Relaxed surfaces of Ga2SiTe (I-42d)

Miller indices refer to the conventional cell with roughly a = 6.0 Å, c = 12.0 Å. A slab's termination, or an adsorbate's site, needn't be the most stable one. Unless it was free, the lattice is the bulk crystal's, which may come from another functional.

A (110) slab (20 Ga, 10 Si and 10 Te atoms), relaxed in r2SCAN+rVV10 with the first 16 atoms held:
40
Lattice="7.213 0 0 -2.4158 6.7964 0 0 0 33.3911" pbc="T T F"
Ga 2.514 6.116 13.369
Si 0 0 13.576
Te 2.399 3.398 13.576
Ga -0.124 2.38 13.783
Ga -1.331 5.778 15.449
Te 3.607 0 15.656
Si -1.208 3.398 15.656
Ga 3.721 2.718 15.862
Ga 0.115 2.718 17.529
Te 0 0 17.735
Si 2.399 3.398 17.735
Ga 2.275 5.778 17.942
Ga 3.483 2.38 19.608
Si 3.607 0 19.815
Te -1.208 3.398 19.815
Ga -1.093 6.116 20.022
Si -1.058 3.148 6.932
Te 1.304 6.782 7.238
Ga -0.896 5.38 7.724
Ga 4.025 2.63 7.892
Ga 0.123 2.714 9.016
Si 2.389 3.42 9.419
Te -2.411 6.795 9.421
Ga 2.263 5.808 9.589
Ga 3.476 2.382 11.304
Si 3.613 -0.001 11.492
Te -1.183 3.364 11.455
Ga -1.076 6.079 11.724
Ga 2.531 6.079 21.667
Si 0.007 -0.001 21.899
Te 2.424 3.364 21.936
Ga -0.13 2.382 22.088
Ga -1.343 5.808 23.802
Si 5.995 3.42 23.972
Te 1.196 6.795 23.97
Ga 3.73 2.714 24.375
Ga 0.418 2.63 25.5
Ga 2.71 5.38 25.667
Te -2.302 6.782 26.153
Si 2.549 3.148 26.459
